Relaxed crystal structures

SrNi2Al3 (Cmcm), relaxed in r2SCAN:
{"group": "Cmcm", "cell": {"a": 10.435, "b": 7.737, "c": 5.135}, "sites": [["Sr", "4c", 0, 0.1517, 0.25], ["Ni", "8e", 0.3053, 0, 0], ["Al", "4c", 0, 0.5662, 0.25], ["Al", "8g", 0.2035, 0.7753, 0.25]]}

Re3Ni2Ir (Pmma), relaxed in r2SCAN:
{"group": "Pmma", "cell": {"a": 4.282, "b": 7.922, "c": 4.663}, "sites": [["Ir", "2e", 0.25, 0, 0.336], ["Ni", "4k", 0.25, 0.3364, 0.3474], ["Re", "2f", 0.25, 0.5, 0.8416], ["Re", "4k", 0.25, 0.1757, 0.8326]]}

ThNi2Ir3 (P6/mmm), relaxed in r2SCAN:
{"group": "P6/mmm", "cell": {"a": 5.247, "c": 4.028}, "sites": [["Th", "1a", 0, 0, 0], ["Ni", "2c", "1/3", "2/3", 0], ["Ir", "3g", 0.5, 0, 0.5]]}

Ta3NbNi2 (Fmm2), relaxed in r2SCAN:
{"group": "Fmm2", "cell": {"a": 4.847, "b": 8.796, "c": 8.719}, "sites": [["Nb", "4a", 0, 0, 0.161], ["Ta", "4a", 0, 0, 0.8439], ["Ta", "8c", 0, 0.3408, 0.0031], ["Ni", "8b", 0.25, 0.25, 0.253]]}

HfTa3Ni2 (Fmm2), relaxed in r2SCAN:
{"group": "Fmm2", "cell": {"a": 4.904, "b": 8.81, "c": 8.834}, "sites": [["Hf", "4a", 0, 0, 0.161], ["Ta", "4a", 0, 0, 0.8426], ["Ta", "8c", 0, 0.3403, 0.0015], ["Ni", "8b", 0.25, 0.25, 0.2531]]}

TiTa3Ni2 (Fmm2), relaxed in r2SCAN:
{"group": "Fmm2", "cell": {"a": 4.843, "b": 8.626, "c": 8.743}, "sites": [["Ti", "4a", 0, 0, 0.161], ["Ta", "4a", 0, 0, 0.8434], ["Ta", "8c", 0, 0.341, -0.0002], ["Ni", "8b", 0.25, 0.25, 0.2493]]}

Ta3VNi2 (Fmm2), relaxed in r2SCAN:
{"group": "Fmm2", "cell": {"a": 4.791, "b": 8.693, "c": 8.567}, "sites": [["V", "4a", 0, 0, 0.161], ["Ta", "4a", 0, 0, 0.8437], ["Ta", "8c", 0, 0.3419, 0.0018], ["Ni", "8b", 0.25, 0.25, 0.2507]]}

Ta3WNi2 (Fmm2), relaxed in r2SCAN:
{"group": "Fmm2", "cell": {"a": 4.796, "b": 8.718, "c": 8.647}, "sites": [["W", "4a", 0, 0, 0.163], ["Ta", "4a", 0, 0, 0.8459], ["Ta", "8c", 0, 0.3409, 0.0061], ["Ni", "8b", 0.25, 0.25, 0.2548]]}

Ta3NbNi2 (Fd-3m), relaxed in r2SCAN:
{"group": "Fd-3m", "origin": 2, "cell": {"a": 11.436}, "sites": [["Ta", "48f", 0.312, 0.125, 0.125], ["Ni", "32e", 0.2927, 0.2927, 0.2927], ["Nb", "16d", 0.5, 0.5, 0.5]]}

Ta3NbNi2 (Cmmm), relaxed in r2SCAN:
{"group": "Cmmm", "cell": {"a": 4.845, "b": 8.717, "c": 8.801}, "sites": [["Nb", "4i", 0, 0.1576, 0], ["Ta", "4j", 0, 0.3407, 0.5], ["Ta", "4k", 0, 0, 0.3427], ["Ta", "4l", 0, 0.5, 0.1613], ["Ni", "8m", 0.25, 0.25, 0.2508]]}
